Relaxed point defects in Pb4SeCl6 (Cm)

Each is one defect in a periodic cell, named by the atoms that it adds and removes. Nearby atoms may have rearranged, and its site needn't be the most stable one. Unless it was free, the lattice is the bulk crystal's, which may come from another functional.

One Cl vacancy (Cl29Pb20Se5, charge +1), relaxed in r2SCAN+rVV10:
54
Lattice="-8.5832 -6.4408 0.017 3.8205 -6.4408 7.9579 -4.7626 8.5877 7.9749" pbc="T T T"
Pb -0.144 0.009 0.213
Cl -2.569 -2.068 0.907
Cl -8.173 -4.292 2.845
Cl 0.422 -2.133 2.793
Cl -4.383 -0.004 3.38
Cl -4.342 -4.29 3.481
Pb -2.444 -2.158 3.863
Pb -2.489 2.145 3.97
Pb -6.698 -6.431 4.147
Pb -2.529 -6.423 4.227
Pb -6.669 -2.157 4.267
Cl -9.507 -2.16 5.431
Cl -0.925 -0.012 5.4
Cl -0.897 -4.238 5.452
Cl -6.859 -8.536 6.102
Cl -6.879 -4.341 6.12
Cl -6.914 0.086 6.177
Cl -6.939 4.197 6.194
Se -3.771 -2.136 6.582
Se -3.71 2.131 6.629
Se -3.838 6.426 6.565
Se -3.673 -6.435 6.758
Pb -9.724 -0.072 7.623
Pb -0.949 -2.157 7.733
Pb -9.464 -4.331 7.869
Pb -0.743 -6.434 8.125
Pb -4.83 -0.04 8.135
Pb -4.852 4.294 8.133
Pb -4.921 -8.594 8.183
Pb -4.899 -4.253 8.174
Cl -7.358 -6.448 8.85
Cl 1.223 -4.297 8.841
Cl -7.371 -2.22 8.826
Cl -10.74 -2.146 9.241
Cl -10.614 2.155 9.179
Cl -2.165 -8.66 9.268
Cl -2.17 -4.214 9.255
Cl -2.158 -0.046 9.257
Cl -4.358 -6.478 10.798
Cl -4.409 -2.132 10.814
Cl -4.382 2.13 10.82
Cl -9.153 -4.327 11.378
Cl -0.558 -2.162 11.444
Cl -9.103 0.049 11.375
Pb -7.264 -6.471 11.739
Pb -7.294 -2.13 11.715
Pb -2.929 -4.289 12.175
Pb -2.94 -0.007 12.199
Pb -2.9 4.29 12.207
Cl -5.776 -4.309 13.296
Cl -5.701 -0.02 13.392
Cl -3.098 2.148 14.115
Se -8.633 -2.141 14.505
Pb -5.962 -2.088 15.545

One Cl vacancy (Cl29Pb20Se5, charge -1), relaxed in r2SCAN+rVV10:
54
Lattice="-8.5832 -6.4408 0.017 3.8205 -6.4408 7.9579 -4.7626 8.5877 7.9749" pbc="T T T"
Pb -0.111 0.021 0.115
Cl -2.63 -2.12 0.879
Cl -8.253 -3.993 2.663
Cl 0.318 -2.444 2.685
Cl -4.42 -4.22 3.273
Cl -4.407 -0.023 3.458
Pb -2.631 -6.379 3.889
Pb -2.317 -1.859 4.041
Pb -2.302 1.827 3.992
Pb -7.685 -6.426 4.134
Pb -6.616 -2.148 4.146
Cl -0.909 -4.331 5.424
Cl -9.487 -2.176 5.521
Cl -6.913 -4.391 6.031
Cl -7.128 -8.443 6.103
Cl -6.846 -0.046 6.141
Se -3.723 -6.387 6.558
Se -3.683 2.079 6.573
Se -3.732 6.419 6.626
Se -3.575 -2.085 6.678
Pb -0.933 -6.428 7.616
Pb -9.53 0.037 7.809
Pb -9.366 -4.161 7.853
Pb -4.928 -8.532 8.034
Pb -4.846 -4.231 8.072
Pb -4.824 0.003 8.147
Pb -4.863 4.224 8.094
Pb -0.742 -2.212 8.276
Pb -9.292 4.334 8.257
Cl 1.198 -4.348 8.802
Cl -7.354 -2.238 8.838
Cl -7.395 2.18 8.791
Cl -7.362 -6.415 8.899
Cl -2.226 -8.455 9.166
Cl -10.716 -2.181 9.246
Cl -2.148 0.122 9.236
Cl -2.19 -4.431 9.273
Cl -10.795 2.085 9.293
Cl -4.337 -2.183 10.767
Cl -4.381 2.219 10.804
Cl -4.386 -6.469 10.852
Cl -0.652 -2.113 11.342
Cl -9.085 -0.074 11.405
Cl -9.088 -4.317 11.45
Pb -7.242 -6.502 11.942
Pb -7.262 -2.138 11.987
Pb -2.912 -0.038 12.095
Pb -2.873 -4.324 12.228
Pb -2.898 4.3 12.241
Cl -5.719 0.054 13.33
Cl -5.679 -4.364 13.432
Cl -3.03 2.09 14.045
Cl -3.127 -2.119 14.078
Se -8.562 -2.128 14.576

One Cl vacancy (Cl29Pb20Se5, charge -2, atomic moments summing to 0.4 μB), loosely relaxed in r2SCAN+rVV10:
54
Lattice="-8.5832 -6.4408 0.017 3.8205 -6.4408 7.9579 -4.7626 8.5877 7.9749" pbc="T T T"
Pb -0.086 0.018 0.159
Cl -2.617 -2.101 0.919
Cl -8.287 -4.016 2.677
Cl 0.36 -2.45 2.728
Cl -4.413 -4.196 3.257
Cl -4.508 -0.096 3.449
Pb -2.653 -6.376 3.937
Pb -2.33 -1.888 3.875
Pb -2.297 1.728 3.903
Pb -6.627 -2.096 4.087
Pb -7.872 -6.32 4.348
Cl -0.931 -4.373 5.426
Cl -9.516 -2.142 5.465
Cl -7.101 -8.511 6.09
Cl -6.747 -4.204 6.059
Cl -6.891 -0.089 6.154
Se -3.87 2.094 6.47
Se -3.741 -6.36 6.604
Se -3.542 -2.061 6.68
Se -3.688 6.417 6.67
Pb -9.522 -4.493 7.255
Pb -0.946 -6.387 7.628
Pb -4.951 -8.533 8.046
Pb -9.516 -0.111 7.96
Pb -4.828 -4.162 8.142
Pb -0.767 -2.15 8.242
Pb -4.867 -0.032 8.166
Pb -9.362 4.247 8.209
Pb -4.811 4.232 8.156
Cl 1.204 -4.334 8.732
Cl -7.387 2.168 8.797
Cl -7.356 -6.408 8.862
Cl -7.261 -2.114 8.94
Cl -2.237 -8.491 9.129
Cl -10.696 -2.322 9.22
Cl -2.156 0.178 9.203
Cl -2.147 -4.388 9.305
Cl -10.779 2.065 9.352
Cl -4.379 -6.41 10.838
Cl -4.296 -2.166 10.811
Cl -4.415 2.194 10.814
Cl -0.627 -2.031 11.338
Cl -9.098 -0.121 11.417
Cl -9.074 -4.323 11.528
Pb -7.211 -6.465 11.974
Pb -7.206 -2.157 11.968
Pb -2.871 0.007 12.084
Pb -2.84 4.283 12.17
Pb -2.794 -4.286 12.359
Cl -5.748 0.077 13.328
Cl -5.642 -4.335 13.484
Cl -3.115 -2.034 14.114
Cl -3.015 2.08 14.068
Se -8.522 -2.135 14.61

One Se vacancy (Cl30Pb20Se4, charge +2), loosely relaxed in r2SCAN+rVV10:
54
Lattice="-8.5832 -6.4408 0.017 3.8205 -6.4408 7.9579 -4.7626 8.5877 7.9749" pbc="T T T"
Pb -0.063 -0.145 0.194
Cl -2.585 -2.184 0.926
Cl -8.181 -4.219 2.777
Cl 0.362 -2.177 2.836
Cl -4.344 0.025 3.297
Cl -4.332 -4.345 3.478
Pb -2.472 -2.2 3.978
Pb -2.468 2.178 4.048
Pb -6.804 -6.469 4.097
Pb -6.686 -2.121 4.256
Cl -0.942 -4.275 5.449
Cl -9.454 -2.164 5.433
Cl -0.933 0 5.416
Cl -6.797 -4.361 6.092
Cl -6.86 0.08 6.088
Cl -6.814 -8.463 6.159
Se -3.812 6.385 6.507
Se -3.838 -2.087 6.609
Se -3.69 2.176 6.65
Pb -9.641 -0.011 7.599
Pb -9.64 4.329 7.719
Pb -1.111 -2.188 7.752
Pb -9.499 -4.302 7.909
Pb -0.437 -6.502 8.211
Pb -4.9 0.096 8.175
Pb -4.864 4.286 8.16
Pb -5.101 -8.923 8.388
Pb -5.163 -3.947 8.356
Cl 1.276 -4.264 8.845
Cl -7.321 -2.157 8.836
Cl -7.339 -6.359 8.855
Cl -7.306 2.153 8.919
Cl -2.289 -4.423 9.024
Cl -2.25 -8.524 9.092
Cl -10.708 2.1 9.203
Cl -10.69 -2.058 9.272
Cl -2.175 -0.012 9.263
Cl -4.394 -6.483 10.793
Cl -4.42 -2.188 10.752
Cl -4.322 2.188 10.806
Cl -0.563 -2.21 11.329
Cl -9.148 -4.294 11.396
Cl -9.126 0.145 11.593
Pb -7.102 2.179 11.613
Pb -7.27 -6.443 11.699
Pb -7.317 -2.091 11.939
Pb -2.906 -4.3 12.058
Pb -2.862 -0.038 12.261
Pb -2.889 4.35 12.253
Cl -5.766 -4.265 13.314
Cl -5.735 -0.007 13.425
Cl -3.072 -2.23 14.076
Cl -3.058 2.13 14.097
Se -8.607 -2.198 14.617

One Se vacancy (Cl30Pb20Se4, charge -2), relaxed in r2SCAN+rVV10:
54
Lattice="-8.5832 -6.4408 0.017 3.8205 -6.4408 7.9579 -4.7626 8.5877 7.9749" pbc="T T T"
Pb -0.055 0.064 0.177
Cl -2.592 -2.232 0.774
Cl -8.198 -4.121 2.739
Cl 0.324 -2.263 2.737
Cl -4.487 -4.038 3.241
Cl -4.339 0.037 3.41
Pb -2.431 2.143 3.885
Pb -6.668 -2.169 4.033
Pb -2.482 -2.154 3.987
Pb -6.171 -6.33 4.36
Cl -9.559 -2.093 5.395
Cl -0.985 -4.179 5.459
Cl -1.012 0.002 5.463
Pb -3.295 -6.435 5.634
Cl -6.818 0.011 6.017
Cl -6.864 -8.558 6.058
Cl -6.973 -4.173 6.066
Se -3.822 -2.324 6.616
Se -3.741 2.123 6.586
Se -3.849 6.472 6.573
Pb -0.763 -6.48 7.669
Pb -9.647 -4.326 7.735
Pb -1.031 -2.221 7.691
Pb -9.198 0.065 7.836
Pb -9.383 4.274 7.947
Pb -5.017 -4.733 8.074
Pb -4.899 -0.078 8.129
Pb -4.907 4.31 8.143
Pb -4.948 -8.44 8.156
Cl -7.373 -6.47 8.815
Cl 1.231 -4.229 8.816
Cl -7.393 2.048 8.765
Cl -7.36 -1.918 8.866
Cl -2.179 -8.435 9.104
Cl -2.212 -4.422 9.082
Cl -10.733 -2.117 9.15
Cl -2.153 -0.009 9.209
Cl -10.723 2.068 9.269
Cl -4.452 -6.426 10.739
Cl -4.323 -2.157 10.735
Cl -4.381 2.11 10.816
Cl -0.556 -2.235 11.329
Cl -9.116 -4.236 11.362
Cl -9.162 -0.145 11.543
Pb -7.332 -6.431 11.982
Pb -2.868 -4.267 12.012
Pb -7.223 -2.104 11.972
Pb -2.913 4.366 11.986
Pb -2.951 0.069 12.199
Cl -5.687 -4.339 13.373
Cl -5.528 -0.199 13.478
Cl -3.007 -2.284 14.02
Cl -3.025 2.244 14.04
Se -8.435 -2.049 14.664

One Se vacancy (Cl30Pb20Se4, charge -1, atomic moments summing to 0.5 μB), relaxed in r2SCAN+rVV10:
54
Lattice="-8.5832 -6.4408 0.017 3.8205 -6.4408 7.9579 -4.7626 8.5877 7.9749" pbc="T T T"
Pb -8.561 -6.42 0.197
Cl -2.557 -2.07 0.827
Cl -8.174 -4.247 2.763
Cl 0.336 -2.212 2.797
Cl -4.448 -4.09 3.316
Cl -4.337 0.009 3.394
Pb -6.684 -2.197 4.016
Pb -2.513 -2.185 4.033
Pb -2.456 2.147 3.964
Pb -6.618 -6.434 4.251
Pb -3.343 -6.496 5.269
Cl -9.547 -2.09 5.366
Cl -0.975 0.002 5.514
Cl -1.081 -4.322 5.551
Cl -6.795 -0.003 5.995
Cl -6.93 -8.66 6.08
Cl -6.964 -4.196 6.061
Se -3.848 6.455 6.533
Se -3.739 2.146 6.622
Se -3.826 -2.239 6.657
Pb -1.111 -2.222 7.734
Pb -9.607 -4.307 7.809
Pb -9.168 0.069 7.772
Pb -0.397 -6.419 7.912
Pb -9.487 4.326 7.891
Pb -4.887 -8.356 8.018
Pb -4.968 -4.705 8.01
Pb -4.882 4.311 8.094
Pb -4.957 -0.003 8.196
Cl -7.361 -6.417 8.785
Cl -7.36 2.005 8.753
Cl 1.264 -4.392 8.862
Cl -7.368 -1.916 8.863
Cl -2.175 -8.431 9.087
Cl -2.224 -4.449 9.103
Cl -10.743 -2.042 9.154
Cl -2.151 0.016 9.249
Cl -10.674 2.048 9.291
Cl -4.454 -6.419 10.709
Cl -4.331 -2.127 10.737
Cl -4.407 2.126 10.82
Cl -0.55 -2.25 11.309
Cl -9.106 -4.185 11.352
Cl -9.165 -0.107 11.582
Pb -7.318 -6.441 11.92
Pb -2.902 4.305 11.946
Pb -2.904 -4.267 12.024
Pb -7.193 -2.096 11.962
Pb -2.936 0.052 12.206
Cl -5.684 -4.329 13.34
Cl -5.572 -0.075 13.517
Cl -3.05 -2.236 14.026
Cl -2.96 2.262 14.043
Se -8.401 -2.08 14.648

One Se vacancy (Cl30Pb20Se4, charge -3, atomic moments summing to 0.5 μB), relaxed in r2SCAN+rVV10:
54
Lattice="-8.5832 -6.4408 0.017 3.8205 -6.4408 7.9579 -4.7626 8.5877 7.9749" pbc="T T T"
Pb -0.111 0.093 0.144
Cl -2.586 -2.25 0.78
Cl 0.33 -2.268 2.628
Cl -8.205 -4.187 2.766
Cl -4.481 -4.091 3.255
Cl -4.352 0.017 3.394
Pb -2.445 2.138 3.819
Pb -2.476 -2.194 3.918
Pb -6.679 -2.275 4.087
Pb -5.967 -6.452 4.326
Cl -0.886 -4.103 5.394
Cl -9.577 -2.136 5.398
Cl -1.01 -0.026 5.404
Cl -6.859 -8.575 6.016
Pb -3.473 -6.416 6.052
Cl -6.938 -4.282 6.056
Cl -6.852 -0.019 6.067
Cl -6.916 4.084 6.109
Se -4.127 6.459 6.441
Se -3.782 2.11 6.539
Se -3.77 -2.245 6.582
Pb -0.971 -2.168 7.638
Pb -1.08 2.071 7.617
Pb -0.828 -6.412 7.703
Pb -9.552 4.36 7.846
Pb -4.979 -8.309 8.125
Pb -4.939 -4.546 8.142
Pb -4.821 -0.065 8.142
Pb -9.009 0.04 8.111
Pb -4.968 4.277 8.154
Cl -7.377 -6.462 8.84
Cl 1.198 -4.19 8.833
Cl -7.306 -2.053 8.85
Cl -7.313 2.029 8.881
Cl -10.778 -2.197 9.031
Cl -2.193 -8.449 9.132
Cl -10.772 2.106 9.119
Cl -2.166 -4.297 9.162
Cl -2.125 -0.003 9.223
Cl -4.416 -6.434 10.769
Cl -4.299 -2.136 10.831
Cl -4.344 2.131 10.805
Cl -9.179 -0.172 11.163
Cl -9.072 -4.209 11.378
Cl -0.556 -2.201 11.391
Pb -2.965 4.312 11.901
Pb -7.288 -6.416 12.003
Pb -2.859 -4.309 12.04
Pb -7.2 -2.067 11.99
Pb -2.773 0.023 12.41
Cl -5.742 -4.342 13.368
Cl -5.516 -0.128 13.532
Cl -3.073 2.336 14.03
Se -8.481 -2.028 14.609

One Pb vacancy (Cl30Pb19Se5, charge -2), relaxed in r2SCAN+rVV10:
54
Lattice="-8.5832 -6.4408 0.017 3.8205 -6.4408 7.9579 -4.7626 8.5877 7.9749" pbc="T T T"
Pb -0.08 0.013 0.24
Cl -2.621 -2.1 0.862
Cl 0.302 -2.331 2.727
Cl -8.32 -4.094 2.751
Cl -4.297 -4.191 3.364
Cl -4.389 0.036 3.389
Pb -2.465 -2.095 3.881
Pb -2.487 2.151 3.931
Pb -2.643 -6.449 3.982
Pb -6.712 -2.397 4.228
Cl -0.94 -4.266 5.437
Cl -9.524 -2.187 5.509
Cl -1.043 0.028 5.46
Cl -6.865 -8.42 6.003
Cl -6.862 -4.494 6.01
Cl -6.918 -0.067 6.117
Se -3.765 -2.162 6.577
Se -3.785 2.15 6.603
Se -3.641 -6.437 6.672
Se -3.702 6.447 6.692
Pb -9.442 -4.369 7.712
Pb -0.851 -2.118 7.702
Pb -0.903 -6.397 7.872
Pb -9.517 4.247 7.947
Pb -9.511 0.024 7.98
Pb -4.971 -8.59 8.087
Pb -4.96 -4.291 8.06
Pb -4.893 -0.019 8.112
Pb -4.908 4.288 8.179
Cl 1.167 -4.215 8.796
Cl -7.396 2.144 8.814
Cl -7.404 -6.479 8.887
Cl -7.368 -2.232 8.855
Cl -2.185 -8.565 9.214
Cl -2.183 -4.22 9.228
Cl -10.741 -2.248 9.226
Cl -2.177 -0.011 9.215
Cl -10.763 2.151 9.387
Cl -4.378 -6.419 10.817
Cl -4.377 -2.157 10.818
Cl -4.437 2.149 10.818
Cl -9.101 -4.351 11.446
Cl -0.546 -2.122 11.44
Cl -9.055 -0.127 11.355
Pb -7.231 -2.2 11.908
Pb -7.248 -6.456 11.961
Pb -2.892 -4.36 12.198
Pb -2.988 0.073 12.169
Pb -2.94 4.506 12.179
Cl -5.706 0.019 13.384
Cl -5.669 -4.326 13.475
Cl -3.084 -2.112 14.074
Cl -3.035 2.191 14.082
Se -8.467 -2.157 14.615

One interstitial Cl atom (Cl31Pb20Se5, charge +1), loosely relaxed in r2SCAN+rVV10:
56
Lattice="-8.5832 -6.4408 0.017 3.8205 -6.4408 7.9579 -4.7626 8.5877 7.9749" pbc="T T T"
Pb -0.145 -0.014 0.159
Cl -2.577 -2.284 0.969
Cl -8.235 -4.312 2.83
Cl 0.397 -2.227 2.824
Cl -4.338 -0.097 3.364
Cl -4.545 -4.339 3.821
Pb -2.481 2.08 3.886
Pb -6.779 -6.476 4.114
Pb -2.475 -2.229 4.111
Pb -2.533 -6.399 4.23
Pb -6.694 -2.225 4.273
Cl -9.523 -2.166 5.43
Cl -0.966 -0.071 5.405
Cl -0.885 -4.301 5.593
Cl -6.884 -8.522 6.142
Cl -6.845 0.025 6.101
Cl -6.958 -4.38 6.164
Se -3.749 6.522 6.456
Se -3.662 2.078 6.56
Se -3.734 -2.186 6.674
Se -3.673 -6.5 6.829
Pb -9.632 -0.007 7.588
Pb -9.501 -4.316 7.843
Pb -0.814 -2.189 7.876
Pb -4.636 4.315 8.009
Pb -0.974 -6.482 8.059
Pb -4.816 -0.039 8.143
Pb -4.956 -8.656 8.247
Pb -4.937 -4.298 8.187
Cl -7.348 -6.494 8.829
Cl 1.205 -4.295 8.803
Cl -7.332 -2.114 8.78
Cl -7.343 1.719 9.068
Cl -10.706 2.191 9.145
Cl -2.136 -8.817 9.246
Cl -10.632 -2.08 9.247
Cl -2.141 -0.026 9.231
Cl -7.407 3.953 9.229
Cl -2.174 -4.279 9.267
Cl -4.402 -2.161 10.75
Cl -4.324 -6.516 10.757
Cl -4.353 2.204 10.818
Cl -9.107 -4.325 11.304
Cl -0.513 -2.181 11.354
Cl -9.183 0.062 11.509
Pb -7.308 -2.105 11.595
Pb -7.213 -6.492 11.731
Pb -2.898 0.013 12.127
Pb -2.897 -4.293 12.167
Pb -2.884 4.274 12.27
Cl -5.708 -4.304 13.218
Cl -5.752 -0.03 13.269
Cl -3.016 -2.158 14.017
Cl -3.151 2.022 14.137
Se -8.772 -2.181 14.446
Pb -6.057 -2.158 15.331

One interstitial Cl atom (Cl31Pb20Se5, charge -1), loosely relaxed in r2SCAN+rVV10:
56
Lattice="-8.5832 -6.4408 0.017 3.8205 -6.4408 7.9579 -4.7626 8.5877 7.9749" pbc="T T T"
Pb -0.197 0.061 0.154
Cl -2.597 -2.241 0.936
Cl -8.243 -4.299 2.77
Cl 0.436 -2.119 2.811
Cl -4.406 -4.24 3.413
Cl -4.349 -0.177 3.525
Pb -2.482 -6.393 3.886
Pb -2.478 2.136 3.868
Pb -2.393 -2.223 4.03
Pb -6.715 -6.495 4.098
Pb -6.747 -2.15 4.065
Cl -9.592 -2.242 5.371
Cl -0.996 0.068 5.363
Cl -0.866 -4.285 5.657
Cl -6.814 -4.306 6.074
Cl -7.048 -0.175 6.136
Cl -7.001 -8.41 6.178
Se -3.979 2.266 6.351
Se -3.732 -6.484 6.626
Se -3.621 -2.301 6.649
Se -3.681 6.498 6.666
Pb -0.984 -6.449 7.757
Pb -9.184 -4.29 7.798
Pb -4.816 -0.03 7.837
Pb -9.671 0.069 7.869
Pb -9.132 4.362 7.871
Pb -0.934 -2.255 7.978
Pb -4.928 -8.585 8.138
Pb -4.849 -4.398 8.229
Pb -4.832 4.34 8.198
Cl 1.22 -4.331 8.757
Cl -7.345 2.437 8.788
Cl -7.426 -6.301 8.883
Cl -7.355 -2.512 8.896
Cl -2.216 -8.638 9.175
Cl -10.689 -2.2 9.175
Cl -2.264 0.113 9.163
Cl -10.777 2.287 9.173
Cl -2.107 -4.421 9.352
Cl -6.094 0.008 10.508
Cl -4.414 -6.486 10.809
Cl -4.326 -2.575 10.861
Cl -4.394 2.66 10.889
Cl -0.527 -2.069 11.259
Cl -9.26 0.092 11.42
Cl -9.21 -4.332 11.459
Pb -3.472 0.093 11.847
Pb -7.137 -2.224 11.861
Pb -7.304 -6.41 11.953
Pb -2.638 -4.307 12.475
Pb -2.527 4.32 12.513
Cl -5.658 -4.261 13.558
Cl -5.813 -0.038 13.655
Cl -2.992 -1.928 13.985
Cl -3.094 1.974 14.042
Se -8.786 -2.118 14.44

One interstitial Cl atom (Cl31Pb20Se5, charge +2, atomic moments summing to 0.7 μB), loosely relaxed in r2SCAN+rVV10:
56
Lattice="-8.5832 -6.4408 0.017 3.8205 -6.4408 7.9579 -4.7626 8.5877 7.9749" pbc="T T T"
Pb -0.19 0.076 0.268
Cl -2.462 -2.124 0.947
Cl -8.225 -4.331 2.855
Cl 0.377 -2.181 2.857
Cl -4.354 -0.07 3.386
Cl -4.521 -4.349 3.754
Pb -2.448 2.082 3.799
Pb -2.487 -2.203 4.082
Pb -6.746 -6.512 4.169
Pb -2.523 -6.411 4.167
Pb -6.686 -2.242 4.301
Cl -9.564 -2.146 5.451
Cl -0.99 -0.082 5.468
Cl -0.913 -4.296 5.563
Cl -6.858 0.012 6.128
Cl -6.875 -8.567 6.168
Cl -6.976 -4.363 6.187
Se -3.773 6.604 6.483
Se -3.648 1.918 6.595
Se -3.783 -2.192 6.664
Se -3.706 -6.507 6.775
Pb -9.556 -0.019 7.646
Pb -4.556 4.247 7.616
Pb -0.927 -2.171 7.786
Pb -0.997 -6.494 7.974
Pb -9.377 -4.328 8.03
Pb -4.925 -8.655 8.232
Pb -4.926 -4.338 8.189
Pb -4.898 -0.139 8.253
Cl -7.362 -6.476 8.846
Cl -7.406 -2.107 8.811
Cl 1.24 -4.334 8.867
Cl -7.268 1.888 8.996
Cl -2.171 -4.291 9.246
Cl -10.764 -2.068 9.199
Cl -10.713 2.16 9.18
Cl -7.183 4.158 9.206
Cl -2.105 -8.795 9.25
Cl -2.166 -0.073 9.265
Cl -4.362 -6.542 10.748
Cl -4.44 -2.174 10.752
Cl -4.364 2.183 10.811
Cl -9.124 -4.311 11.27
Cl -0.495 -2.23 11.421
Cl -9.162 0.048 11.45
Pb -7.197 -6.532 11.696
Pb -7.307 -2.115 11.684
Pb -2.938 -4.357 12.106
Pb -2.958 0.068 12.134
Pb -2.927 4.295 12.228
Cl -5.749 -4.351 13.242
Cl -5.742 -0.027 13.328
Cl -3.055 -2.205 13.97
Cl -3.119 2.092 14.139
Se -8.725 -2.184 14.471
Pb -6.028 -2.204 15.42

One interstitial Se atom (Cl30Pb20Se6, charge -2), relaxed in r2SCAN+rVV10:
56
Lattice="-8.5832 -6.4408 0.017 3.8205 -6.4408 7.9579 -4.7626 8.5877 7.9749" pbc="T T T"
Cl -2.626 -2.17 0.938
Cl -8.282 -4.304 2.78
Cl 0.416 -2.061 2.786
Cl -4.513 -4.176 3.422
Cl -4.378 -0.227 3.663
Pb -2.518 2.129 3.918
Pb -6.661 -6.505 4.08
Pb -2.427 -2.295 4.068
Pb -6.777 -2.2 4.073
Pb -6.501 2.11 4.632
Cl -9.615 -2.262 5.369
Cl -1.052 0.026 5.401
Cl -0.806 -4.277 5.702
Cl -6.84 -4.339 6.091
Cl -6.993 -8.403 6.167
Cl -7.095 -0.256 6.203
Se -3.983 2.343 6.404
Se -3.744 -6.513 6.575
Se -3.604 -2.447 6.679
Se -3.635 6.563 6.689
Pb -0.981 -6.452 7.709
Pb -9.233 -4.344 7.765
Pb -4.765 -0.069 7.757
Pb -9.181 4.453 7.839
Pb -0.924 -2.328 7.967
Pb -9.632 0.131 7.954
Pb -4.925 -8.577 8.125
Pb 3.614 -6.325 8.111
Pb -4.832 -4.524 8.24
Pb -4.828 4.434 8.19
Cl 1.226 -4.343 8.78
Cl -7.362 2.575 8.787
Cl -7.444 -6.339 8.881
Cl -7.359 -2.64 8.889
Cl -10.67 -2.204 9.136
Cl -2.261 0.061 9.127
Cl -2.245 -8.582 9.194
Cl -10.789 2.367 9.169
Cl -2.076 -4.479 9.403
Se -6.061 0.009 10.386
Cl -4.447 -6.483 10.854
Cl -4.28 -2.675 10.868
Cl -4.376 2.78 10.874
Cl -0.498 -2.059 11.26
Cl -9.29 -4.377 11.431
Cl -9.32 0.156 11.37
Pb -7.002 -2.224 11.711
Pb -3.539 0.122 11.73
Pb -7.142 2.19 11.7
Pb -7.349 -6.377 11.964
Pb -2.411 4.312 12.523
Cl -5.565 -4.268 13.667
Cl -5.811 -0.003 13.687
Cl -2.996 -1.881 13.984
Cl -3.078 2.003 14.04
Se -8.726 -2.098 14.466

One interstitial Se atom (Cl30Pb20Se6, charge -1, atomic moments summing to 0.7 μB), loosely relaxed in r2SCAN+rVV10:
56
Lattice="-8.5832 -6.4408 0.017 3.8205 -6.4408 7.9579 -4.7626 8.5877 7.9749" pbc="T T T"
Cl -2.633 -2.183 0.956
Cl -8.283 -4.311 2.808
Cl 0.415 -2.061 2.788
Cl -4.469 -4.184 3.471
Cl -4.392 -0.202 3.668
Pb -2.496 2.099 3.886
Pb -2.41 -2.231 4.022
Pb -6.648 -6.502 4.102
Pb -6.762 -2.207 4.103
Cl -9.631 -2.28 5.394
Cl -1.047 0.021 5.409
Cl -0.927 -4.237 5.711
Cl -6.839 -4.361 6.098
Cl -6.993 -8.451 6.155
Cl -7.056 -0.261 6.27
Se -4.008 2.312 6.468
Se -3.77 -6.51 6.565
Se -3.645 -2.409 6.716
Se -3.652 6.539 6.698
Pb -1.038 -6.439 7.677
Pb -4.698 -0.081 7.729
Pb -9.245 -4.342 7.755
Pb -9.215 4.451 7.769
Pb -0.859 -2.334 8.012
Pb -9.657 0.122 7.964
Pb -4.915 -8.594 8.112
Pb 3.626 -6.33 8.106
Pb -4.882 -4.545 8.29
Pb -4.874 4.459 8.277
Cl 1.211 -4.322 8.822
Cl -7.402 2.613 8.78
Cl -7.445 -6.382 8.887
Cl -7.356 -2.659 8.885
Cl -2.238 0.056 9.139
Cl -2.235 -8.589 9.205
Cl -10.675 -2.206 9.157
Cl -10.779 2.384 9.178
Cl -2.099 -4.494 9.378
Se -5.963 0.035 10.206
Cl -4.432 -6.479 10.896
Cl -4.273 -2.68 10.878
Cl -4.384 2.825 10.933
Cl -0.516 -2.117 11.295
Cl -9.249 0.136 11.332
Cl -9.225 -4.36 11.448
Pb -6.996 -2.178 11.655
Pb -3.482 0.153 11.743
Pb -7.165 2.187 11.678
Pb -7.341 -6.423 11.983
Pb -2.363 4.308 12.498
Pb -2.757 -4.346 12.571
Cl -5.845 0.028 13.53
Cl -5.588 -4.284 13.618
Cl -2.992 -1.878 13.986
Cl -3.099 2.057 14.046
Se -8.685 -2.1 14.428

One interstitial Pb atom (Cl30Pb21Se5, charge +4), loosely relaxed in r2SCAN+rVV10:
56
Lattice="-8.5832 -6.4408 0.017 3.8205 -6.4408 7.9579 -4.7626 8.5877 7.9749" pbc="T T T"
Pb -0.165 -0.039 0.247
Cl -2.604 -2.156 0.913
Cl -8.126 -4.275 2.84
Cl 0.408 -2.172 2.832
Cl -4.481 -4.253 3.384
Pb -2.329 -2.229 3.746
Cl -4.281 0.002 3.694
Pb -2.32 2.292 3.739
Pb -2.519 -6.255 4.125
Pb -6.587 -6.349 4.315
Pb -6.745 -2.182 4.271
Cl -9.482 -2.086 5.412
Cl -1.113 0.032 5.419
Cl -0.855 -4.258 5.5
Cl -6.918 -8.513 6.145
Cl -6.952 -4.319 6.194
Se -3.737 2.562 6.443
Se -3.67 -2.558 6.51
Cl -6.616 -0.023 6.496
Pb -3.815 -0.014 6.499
Se -3.881 -6.34 6.641
Se -3.889 6.335 6.621
Pb -1.044 -6.449 7.716
Pb -9.829 -0.07 7.743
Pb -9.619 4.334 7.973
Pb -9.419 -4.307 8.065
Pb -0.74 -2.232 8.137
Pb -4.93 -8.568 8.196
Pb -5.123 4.445 8.425
Pb -5.041 -4.421 8.479
Cl 1.237 -4.264 8.821
Cl -7.419 -6.388 8.916
Cl -7.394 2.387 8.923
Cl -7.386 -2.451 8.956
Cl -2.529 -0.017 9.022
Cl -2.204 -8.455 9.3
Cl -2.186 -4.378 9.316
Cl -10.836 -2.179 9.305
Cl -10.773 2.068 9.282
Pb -6.157 0.014 9.392
Cl -4.472 2.146 10.844
Cl -4.426 -6.359 10.89
Cl -4.439 -2.231 10.876
Cl -8.609 -0.028 11.107
Cl -0.562 -2.072 11.216
Cl -9.266 -4.388 11.377
Pb -7.286 -6.42 11.923
Pb -7.287 -2.35 12.21
Pb -2.904 0.015 12.234
Pb -2.95 -4.229 12.296
Pb -2.922 4.244 12.286
Cl -5.771 0.009 13.418
Cl -5.656 -4.382 13.594
Cl -3.085 2.09 14.123
Cl -3.128 -2.071 14.158
Se -8.599 -2.156 14.693
